Relaxed structures from a DFT study of Pd at the (10-12)[1-210] symmetric tilt grain boundary in hcp Ru

They can include metastable forms and reference structures, such as a clean host or a free molecule. Learned potentials proposed many of the starting structures, and made any amorphous part.

A periodic cell (1 Pd and 127 Ru atoms), relaxed in r2SCAN with the first 24 atoms held:
128
Lattice="5.4082 6.3328 0 -5.4082 6.3328 0 0 0 25.3881" pbc="T T T"
Ru 0 1.257 0
Ru -2.704 3.847 0
Ru 0 3.847 0
Ru 2.704 3.847 0
Ru -2.704 7.59 0
Ru 0 7.59 0
Ru 2.704 7.59 0
Ru 0 10.18 0
Ru -4.056 5.699 1.309
Ru -1.352 5.699 1.309
Ru 1.352 5.699 1.309
Ru 4.056 5.699 1.309
Ru -1.352 2.967 1.952
Ru 1.352 2.968 1.952
Ru -1.352 9.3 1.952
Ru 1.352 9.3 1.952
Ru -1.352 2.967 23.436
Ru 1.352 2.968 23.436
Ru -1.352 9.3 23.436
Ru 1.352 9.3 23.436
Ru -4.056 5.699 24.079
Ru -1.352 5.699 24.079
Ru 1.352 5.699 24.079
Ru 4.056 5.699 24.079
Ru 0 0.97 2.919
Ru -2.704 7.306 2.915
Ru 0.001 7.303 2.919
Ru 2.704 7.301 2.922
Ru -2.704 4.719 3.448
Ru -0.002 4.723 3.442
Ru 2.705 4.724 3.447
Ru 0.002 11.056 3.442
Ru -1.35 2.731 4.53
Ru 1.353 2.734 4.529
Ru -1.353 9.067 4.529
Ru 1.35 9.064 4.53
Ru -4.055 6.476 5.021
Ru -1.352 6.477 5.021
Ru 1.351 6.471 5.018
Ru 4.059 6.471 5.018
Ru -2.703 4.46 6.075
Ru -0.002 4.459 6.074
Ru 2.705 4.461 6.077
Ru 0.003 10.793 6.074
Ru 0.007 1.869 6.621
Ru -2.703 8.196 6.617
Ru -0.005 8.202 6.621
Ru 2.705 8.191 6.617
Ru 1.342 6.204 7.639
Ru 4.07 6.204 7.639
Ru -4.051 6.183 7.669
Ru -1.354 6.183 7.668
Ru -1.348 3.597 8.165
Ru 1.339 3.583 8.156
Ru -1.335 9.916 8.156
Ru 1.353 9.929 8.165
Ru -2.702 7.936 9.249
Ru 2.706 7.95 9.228
Ru -0.002 1.587 9.254
Ru 0.004 7.92 9.253
Ru -0.015 5.342 9.778
Pd 2.706 5.338 9.775
Ru -2.703 5.35 9.775
Ru 0.018 11.675 9.778
Ru -1.355 3.352 10.749
Ru 1.358 9.684 10.749
Ru 1.336 3.331 10.758
Ru -1.333 9.664 10.758
Ru -4.053 6.965 11.385
Ru -1.35 6.966 11.384
Ru 1.346 6.975 11.399
Ru 4.068 6.975 11.399
Ru -0.005 2.469 12.701
Ru -2.701 5.067 12.693
Ru 0.008 5.063 12.685
Ru -2.701 8.812 12.707
Ru 0.011 8.803 12.7
Ru 2.707 8.808 12.703
Ru -0.001 11.396 12.685
Ru 2.708 5.066 12.78
Ru -4.053 6.953 14.009
Ru -1.351 6.953 14.009
Ru 1.349 6.958 14.015
Ru 4.063 6.959 14.015
Ru -1.35 3.358 14.654
Ru 1.352 3.354 14.656
Ru -1.348 9.687 14.656
Ru 1.354 9.691 14.654
Ru 2.706 5.346 15.61
Ru -2.702 5.353 15.621
Ru 0.001 5.352 15.623
Ru 0.003 11.685 15.623
Ru 0 1.598 16.143
Ru -2.703 7.931 16.142
Ru 0.003 7.93 16.143
Ru 2.706 7.934 16.144
Ru -1.35 3.591 17.232
Ru 1.353 3.59 17.23
Ru -1.351 9.922 17.23
Ru 1.353 9.924 17.232
Ru -4.055 6.183 17.724
Ru -1.351 6.183 17.724
Ru 1.354 6.182 17.724
Ru 4.057 6.182 17.724
Ru 0.002 1.862 18.775
Ru -2.703 8.195 18.774
Ru 0.001 8.195 18.776
Ru 2.705 8.193 18.773
Ru -2.704 4.462 19.315
Ru 0.001 4.461 19.314
Ru 2.705 4.463 19.315
Ru 0 10.793 19.314
Ru -4.056 6.473 20.366
Ru -1.351 6.473 20.366
Ru 1.353 6.473 20.366
Ru 4.057 6.473 20.366
Ru -1.351 2.732 20.859
Ru 1.353 2.732 20.86
Ru -1.351 9.065 20.86
Ru 1.353 9.065 20.859
Ru -2.703 4.723 21.946
Ru 0.001 4.723 21.947
Ru 2.705 4.724 21.947
Ru 0.001 11.056 21.947
Ru 0.001 0.971 22.468
Ru -2.704 7.305 22.469
Ru 0 7.304 22.468
Ru 2.704 7.304 22.469

A periodic cell (1 Pd and 127 Ru atoms), relaxed in r2SCAN with the first 24 atoms held:
128
Lattice="5.4082 6.3328 0 -5.4082 6.3328 0 0 0 25.3881" pbc="T T T"
Ru 0 1.257 0
Ru -2.704 3.847 0
Ru 0 3.847 0
Ru 2.704 3.847 0
Ru -2.704 7.59 0
Ru 0 7.59 0
Ru 2.704 7.59 0
Ru 0 10.18 0
Ru -4.056 5.699 1.309
Ru -1.352 5.699 1.309
Ru 1.352 5.699 1.309
Ru 4.056 5.699 1.309
Ru -1.352 2.967 1.952
Ru 1.352 2.968 1.952
Ru -1.352 9.3 1.952
Ru 1.352 9.3 1.952
Ru -1.352 2.967 23.436
Ru 1.352 2.968 23.436
Ru -1.352 9.3 23.436
Ru 1.352 9.3 23.436
Ru -4.056 5.699 24.079
Ru -1.352 5.699 24.079
Ru 1.352 5.699 24.079
Ru 4.056 5.699 24.079
Ru 0.001 0.971 2.92
Ru -2.704 7.304 2.92
Ru 0 7.303 2.919
Ru 2.705 7.304 2.919
Ru -2.704 4.722 3.446
Ru 0.001 4.723 3.445
Ru 2.705 4.724 3.445
Ru 0 11.056 3.445
Ru -1.352 2.733 4.529
Ru 1.353 2.732 4.531
Ru -1.353 9.065 4.53
Ru 1.352 9.066 4.529
Ru -4.056 6.475 5.024
Ru -1.351 6.475 5.024
Ru 1.353 6.478 5.022
Ru 4.057 6.478 5.022
Ru -2.703 4.463 6.074
Ru 0.002 4.461 6.076
Ru 2.705 4.459 6.077
Ru 0.001 10.794 6.076
Ru 0 1.863 6.618
Ru -2.703 8.195 6.622
Ru 0.003 8.195 6.618
Ru 2.705 8.192 6.619
Ru -4.057 6.183 7.666
Ru -1.349 6.183 7.666
Ru 1.353 6.181 7.67
Ru 4.058 6.181 7.67
Ru -1.35 3.593 8.163
Ru 1.352 3.591 8.158
Ru -1.348 9.923 8.157
Ru 1.354 9.926 8.162
Ru 2.706 7.933 9.246
Ru 0.003 1.598 9.25
Ru -2.702 7.936 9.263
Ru 0 7.931 9.25
Ru 2.706 5.348 9.781
Ru -2.702 5.356 9.771
Ru -0.003 5.355 9.776
Ru 0.006 11.688 9.776
Ru -1.358 3.36 10.744
Ru 1.341 3.367 10.719
Ru -1.337 9.699 10.719
Ru 1.36 9.692 10.743
Ru -4.071 6.941 11.371
Ru -1.33 6.942 11.37
Ru 1.357 6.964 11.383
Ru 4.057 6.964 11.384
Ru -0.006 2.478 12.695
Ru -2.7 5.056 12.689
Ru 0.017 5.058 12.692
Ru 2.708 5.103 12.692
Pd -2.701 8.788 12.695
Ru 0.014 8.811 12.695
Ru 2.707 8.809 12.694
Ru -0.011 11.392 12.692
Ru -4.072 6.939 14.016
Ru -1.331 6.94 14.017
Ru 1.357 6.962 14.004
Ru 4.057 6.963 14.004
Ru -1.357 3.36 14.645
Ru 1.361 9.693 14.645
Ru 1.342 3.368 14.669
Ru -1.336 9.701 14.669
Ru 2.706 5.349 15.609
Ru -2.702 5.356 15.62
Ru -0.003 5.356 15.614
Ru 0.007 11.689 15.614
Ru 0.004 1.599 16.136
Ru -2.703 7.936 16.123
Ru 0 7.931 16.136
Ru 2.706 7.933 16.14
Ru -1.351 3.593 17.226
Ru 1.351 3.59 17.23
Ru -1.349 9.923 17.231
Ru 1.353 9.926 17.226
Ru -4.056 6.185 17.723
Ru -1.349 6.185 17.723
Ru 1.354 6.183 17.718
Ru 4.058 6.182 17.718
Ru 0 1.862 18.771
Ru -2.703 8.195 18.767
Ru 0.003 8.195 18.771
Ru 2.706 8.192 18.77
Ru -2.703 4.464 19.313
Ru 0.001 4.461 19.31
Ru 2.705 4.46 19.31
Ru 0 10.794 19.31
Ru -4.056 6.473 20.364
Ru -1.351 6.473 20.364
Ru 1.353 6.476 20.366
Ru 4.057 6.476 20.366
Ru -1.351 2.734 20.859
Ru 1.354 2.732 20.857
Ru -1.351 9.065 20.857
Ru 1.353 9.066 20.859
Ru -2.704 4.722 21.943
Ru 0.001 4.723 21.945
Ru 2.705 4.723 21.945
Ru 0.001 11.056 21.945
Ru 0.001 0.971 22.467
Ru -2.704 7.303 22.466
Ru 0 7.303 22.466
Ru 2.705 7.304 22.467

A slab (1 Pd and 128 Ru atoms), relaxed in r2SCAN with the first 24 atoms held:
129
Lattice="5.4082 6.3328 0 -5.4082 6.3328 0 0 0 37.48" pbc="T T F"
Ru -1.355 2.979 18.369
Ru 1.349 2.979 18.369
Ru -1.355 9.312 18.369
Ru 1.349 9.312 18.369
Ru -4.059 5.704 19.002
Ru -1.355 5.704 19.002
Ru 1.349 5.704 19.002
Ru 4.053 5.704 19.002
Ru -0.003 1.263 20.306
Ru -2.707 3.853 20.322
Ru -0.003 3.853 20.322
Ru 2.701 3.853 20.322
Ru -2.707 7.596 20.306
Ru -0.003 7.596 20.306
Ru 2.701 7.596 20.306
Ru -0.003 10.186 20.322
Ru -4.059 5.711 21.623
Ru -1.355 5.711 21.623
Ru 1.349 5.712 21.623
Ru 4.053 5.711 21.623
Ru -1.355 2.977 22.276
Ru 1.349 2.977 22.276
Ru -1.355 9.31 22.276
Ru 1.349 9.31 22.276
Pd 1.353 4.125 5.855
Ru -4.057 6.791 6.481
Ru -1.354 6.787 6.48
Ru 1.351 6.793 6.497
Ru 4.055 6.786 6.48
Ru -0.011 2.44 7.446
Ru -2.693 8.774 7.445
Ru -0.002 8.777 7.445
Ru 2.706 8.777 7.445
Ru -2.709 5.089 7.91
Ru -0.016 5.088 7.905
Ru 2.72 5.089 7.906
Ru 0.004 11.421 7.909
Ru -4.057 7.069 8.944
Ru -1.351 7.061 8.955
Ru 1.351 7.082 8.955
Ru 4.054 7.061 8.955
Ru -1.353 3.331 9.519
Ru 1.352 3.328 9.521
Ru -1.352 9.664 9.519
Ru 1.352 9.67 9.515
Ru -2.705 5.332 10.546
Ru -0.001 5.324 10.55
Ru 2.704 5.323 10.55
Ru 0 11.665 10.546
Ru -0.001 1.597 11.071
Ru -2.704 7.93 11.072
Ru -0.001 7.928 11.075
Ru 2.704 7.929 11.075
Ru -1.354 3.612 12.141
Ru 1.351 3.614 12.14
Ru -1.353 9.945 12.141
Ru 1.351 9.95 12.143
Ru -4.057 6.196 12.647
Ru -1.352 6.195 12.645
Ru 4.053 6.195 12.645
Ru 1.351 6.198 12.651
Ru -0.002 1.872 13.7
Ru -2.705 8.205 13.7
Ru -0.002 8.205 13.7
Ru 2.702 8.205 13.7
Ru -2.706 4.466 14.234
Ru -0.001 4.467 14.236
Ru 2.702 4.468 14.236
Ru -0.001 10.799 14.234
Ru -4.058 6.484 15.287
Ru -1.355 6.483 15.286
Ru 1.35 6.482 15.287
Ru 4.054 6.482 15.286
Ru -1.354 2.739 15.786
Ru 1.35 2.739 15.787
Ru -1.355 9.072 15.786
Ru 1.35 9.072 15.787
Ru -2.706 4.73 16.863
Ru -0.002 4.73 16.863
Ru 2.703 4.73 16.863
Ru -0.002 11.062 16.863
Ru -0.003 0.981 17.398
Ru -2.707 7.314 17.398
Ru -0.003 7.313 17.398
Ru 2.701 7.313 17.398
Ru -0.003 0.98 23.232
Ru -2.707 7.313 23.232
Ru -0.003 7.313 23.232
Ru 2.701 7.313 23.232
Ru -2.706 4.73 23.767
Ru -0.002 4.73 23.766
Ru 2.702 4.73 23.766
Ru -0.002 11.063 23.766
Ru -1.354 2.743 24.86
Ru 1.35 2.742 24.86
Ru -1.354 9.075 24.86
Ru 1.35 9.075 24.86
Ru -4.058 6.49 25.33
Ru -1.354 6.49 25.33
Ru 1.35 6.49 25.33
Ru 4.054 6.49 25.33
Ru -2.706 4.472 26.396
Ru -0.002 4.472 26.396
Ru 2.702 4.472 26.396
Ru -0.002 10.805 26.396
Ru -0.002 1.861 26.942
Ru -2.706 8.194 26.942
Ru -0.002 8.194 26.942
Ru 2.702 8.194 26.942
Ru -4.057 6.204 27.969
Ru -1.353 6.204 27.969
Ru 1.351 6.204 27.968
Ru 4.055 6.204 27.969
Ru -1.355 3.608 28.525
Ru 1.35 3.608 28.525
Ru -1.354 9.941 28.525
Ru 1.35 9.941 28.525
Ru -0.002 1.622 29.576
Ru -2.706 7.955 29.576
Ru -0.002 7.955 29.576
Ru 2.702 7.955 29.576
Ru -2.705 5.313 30.031
Ru -0.001 5.313 30.031
Ru 2.703 5.313 30.031
Ru -0.001 11.645 30.031
Ru -1.354 3.325 30.985
Ru 1.35 3.325 30.985
Ru -1.354 9.658 30.985
Ru 1.35 9.658 30.985

A slab (1 Pd and 127 Ru atoms), relaxed in r2SCAN with the first 24 atoms held:
128
Lattice="5.4082 6.3328 0 -5.4082 6.3328 0 0 0 37.48" pbc="T T F"
Ru -1.355 2.979 18.369
Ru 1.349 2.979 18.369
Ru -1.355 9.312 18.369
Ru 1.349 9.312 18.369
Ru -4.059 5.704 19.002
Ru -1.355 5.704 19.002
Ru 1.349 5.704 19.002
Ru 4.053 5.704 19.002
Ru -0.003 1.263 20.306
Ru -2.707 3.853 20.322
Ru -0.003 3.853 20.322
Ru 2.701 3.853 20.322
Ru -2.707 7.596 20.306
Ru -0.003 7.596 20.306
Ru 2.701 7.596 20.306
Ru -0.003 10.186 20.322
Ru -4.059 5.711 21.623
Ru -1.355 5.711 21.623
Ru 1.349 5.712 21.623
Ru 4.053 5.711 21.623
Ru -1.355 2.977 22.276
Ru 1.349 2.977 22.276
Ru -1.355 9.31 22.276
Ru 1.349 9.31 22.276
Ru -4.058 6.784 6.492
Ru -1.354 6.784 6.492
Ru 1.35 6.784 6.492
Ru 4.054 6.784 6.492
Ru 0 2.438 7.447
Ru -2.704 8.771 7.447
Ru 0 8.771 7.447
Ru 2.704 8.771 7.447
Ru -2.705 5.085 7.915
Ru -0.001 5.085 7.915
Ru 2.703 5.085 7.915
Ru -0.001 11.418 7.915
Ru -4.057 7.071 8.951
Ru -1.353 7.071 8.951
Ru 1.351 7.071 8.951
Ru 4.055 7.071 8.951
Ru -1.353 3.334 9.516
Ru 1.351 3.334 9.516
Ru -1.353 9.667 9.516
Ru 1.351 9.667 9.516
Ru -2.705 5.329 10.546
Ru -0.001 5.329 10.546
Ru 2.703 5.329 10.546
Ru -0.001 11.662 10.546
Ru -0.001 1.597 11.075
Ru -2.705 7.93 11.075
Ru -0.001 7.93 11.075
Ru 2.703 7.93 11.075
Ru -1.354 3.614 12.141
Ru 1.351 3.614 12.141
Ru -1.354 9.947 12.141
Ru 1.351 9.947 12.141
Ru -4.058 6.196 12.646
Ru -1.354 6.196 12.646
Ru 1.35 6.196 12.646
Ru 4.055 6.196 12.646
Ru -0.002 1.873 13.7
Ru -2.706 8.206 13.7
Ru -0.002 8.206 13.7
Ru 2.702 8.206 13.7
Ru -2.706 4.468 14.235
Ru -0.002 4.468 14.235
Ru 2.702 4.468 14.235
Ru -0.002 10.8 14.235
Ru -4.059 6.483 15.286
Ru -1.355 6.483 15.286
Ru 1.349 6.483 15.286
Ru 4.054 6.483 15.286
Ru -1.355 2.739 15.787
Ru 1.35 2.739 15.787
Ru -1.354 9.072 15.787
Ru 1.35 9.072 15.787
Ru -2.706 4.73 16.862
Ru -0.002 4.73 16.863
Ru 2.702 4.73 16.862
Ru -0.002 11.063 16.862
Ru -0.003 0.981 17.398
Ru -2.707 7.314 17.398
Ru -0.003 7.313 17.398
Ru 2.701 7.314 17.398
Ru -0.005 0.983 23.228
Ru -2.708 7.314 23.232
Ru -0.003 7.314 23.232
Ru 2.703 7.315 23.228
Ru -2.706 4.735 23.762
Ru -0.002 4.735 23.762
Ru 2.702 4.732 23.765
Ru -0.002 11.065 23.765
Ru -1.355 2.744 24.858
Ru 1.349 2.745 24.859
Ru -1.354 9.075 24.861
Ru 1.35 9.078 24.859
Ru -4.059 6.485 25.337
Ru -1.354 6.487 25.326
Ru 1.351 6.486 25.337
Ru 4.054 6.493 25.336
Ru -2.71 4.47 26.39
Ru 0 4.47 26.389
Ru 2.71 4.467 26.398
Ru -0.011 10.799 26.398
Ru -0.006 1.864 26.935
Ru -2.705 8.198 26.946
Ru -0.002 8.198 26.946
Ru 2.706 8.197 26.936
Ru -4.044 6.22 27.98
Ru -1.354 6.212 27.963
Ru 1.338 6.22 27.979
Ru 4.055 6.199 27.977
Ru -1.355 3.608 28.516
Ru 1.356 3.623 28.512
Ru -1.354 9.971 28.54
Ru 1.343 9.956 28.512
Ru -2.726 7.922 29.544
Ru 0.017 7.922 29.545
Ru -0.006 1.627 29.567
Ru 2.705 7.959 29.567
Ru -2.686 5.31 30.028
Ru -0.018 5.31 30.028
Ru 2.693 5.347 30.021
Ru 0.01 11.68 30.021
Ru -1.354 3.325 30.974
Ru 1.324 3.337 30.971
Ru 1.377 9.67 30.971
Pd -1.354 9.624 31.152

A slab (1 Pd and 127 Ru atoms), relaxed in r2SCAN with the first 24 atoms held:
128
Lattice="5.4082 6.3328 0 -5.4082 6.3328 0 0 0 37.48" pbc="T T F"
Ru -1.355 2.979 18.369
Ru 1.349 2.979 18.369
Ru -1.355 9.312 18.369
Ru 1.349 9.312 18.369
Ru -4.059 5.704 19.002
Ru -1.355 5.704 19.002
Ru 1.349 5.704 19.002
Ru 4.053 5.704 19.002
Ru -0.003 1.263 20.306
Ru -2.707 3.853 20.322
Ru -0.003 3.853 20.322
Ru 2.701 3.853 20.322
Ru -2.707 7.596 20.306
Ru -0.003 7.596 20.306
Ru 2.701 7.596 20.306
Ru -0.003 10.186 20.322
Ru -4.059 5.711 21.623
Ru -1.355 5.711 21.623
Ru 1.349 5.712 21.623
Ru 4.053 5.711 21.623
Ru -1.355 2.977 22.276
Ru 1.349 2.977 22.276
Ru -1.355 9.31 22.276
Ru 1.349 9.31 22.276
Ru -4.071 6.787 6.489
Ru -1.343 6.787 6.49
Ru 1.297 6.841 6.476
Ru 4.107 6.841 6.476
Ru 0.001 2.453 7.445
Ru -2.704 8.723 7.429
Ru -0.001 8.785 7.444
Ru 2.704 8.782 7.457
Pd 2.701 5 7.807
Ru -2.706 5.087 7.922
Ru -0.016 5.085 7.901
Ru 0.012 11.418 7.9
Ru -4.06 7.065 8.951
Ru -1.351 7.066 8.952
Ru 1.352 7.083 8.959
Ru 4.052 7.081 8.958
Ru -1.35 3.333 9.518
Ru 1.354 3.328 9.524
Ru -1.357 9.661 9.524
Ru 1.348 9.665 9.518
Ru -2.706 5.327 10.541
Ru 0.006 5.332 10.545
Ru -0.009 11.665 10.545
Ru 2.703 5.356 10.577
Ru 0.006 1.605 11.066
Ru -2.706 7.932 11.079
Ru -0.01 7.937 11.066
Ru 2.702 7.926 11.068
Ru -1.355 3.616 12.142
Ru 1.347 3.616 12.143
Ru -1.351 9.949 12.144
Ru 1.351 9.949 12.142
Ru -4.058 6.197 12.646
Ru -1.354 6.197 12.646
Ru 1.351 6.197 12.651
Ru 4.053 6.197 12.651
Ru -0.004 1.869 13.692
Ru -2.706 8.204 13.7
Ru -0.001 8.202 13.693
Ru 2.702 8.207 13.697
Ru -2.706 4.466 14.233
Ru -0.004 4.468 14.237
Ru 2.702 4.467 14.235
Ru -0.001 10.801 14.236
Ru -4.061 6.486 15.288
Ru -1.353 6.486 15.288
Ru 1.348 6.483 15.287
Ru 4.054 6.483 15.287
Ru -1.355 2.742 15.789
Ru 1.348 2.739 15.786
Ru -1.353 9.072 15.786
Ru 1.35 9.075 15.789
Ru -2.706 4.732 16.865
Ru -0.002 4.73 16.863
Ru 2.702 4.728 16.861
Ru -0.002 11.063 16.863
Ru -0.003 0.981 17.398
Ru -2.707 7.31 17.391
Ru -0.003 7.313 17.398
Ru 2.701 7.314 17.398
Ru -0.003 0.98 23.232
Ru -2.707 7.313 23.231
Ru -0.003 7.313 23.232
Ru 2.701 7.313 23.232
Ru -2.706 4.73 23.766
Ru -0.002 4.73 23.766
Ru 2.702 4.731 23.766
Ru -0.002 11.063 23.767
Ru -1.354 2.743 24.86
Ru 1.35 2.743 24.86
Ru -1.354 9.075 24.86
Ru 1.35 9.075 24.86
Ru -4.058 6.49 25.33
Ru -1.354 6.49 25.33
Ru 1.35 6.49 25.33
Ru 4.054 6.49 25.33
Ru -2.706 4.472 26.396
Ru -0.002 4.472 26.396
Ru 2.702 4.472 26.396
Ru -0.002 10.805 26.396
Ru -0.002 1.861 26.942
Ru -2.706 8.194 26.942
Ru -0.002 8.194 26.942
Ru 2.702 8.194 26.942
Ru -4.057 6.204 27.968
Ru -1.353 6.204 27.968
Ru 1.351 6.204 27.968
Ru 4.055 6.204 27.968
Ru -1.355 3.608 28.525
Ru 1.349 3.608 28.525
Ru -1.355 9.941 28.525
Ru 1.35 9.941 28.525
Ru -0.002 1.622 29.576
Ru -2.706 7.955 29.576
Ru -0.002 7.955 29.576
Ru 2.702 7.955 29.576
Ru -2.705 5.313 30.031
Ru -0.001 5.313 30.031
Ru 2.703 5.313 30.031
Ru -0.001 11.645 30.031
Ru -1.354 3.325 30.985
Ru 1.35 3.325 30.985
Ru -1.354 9.658 30.985
Ru 1.35 9.658 30.985
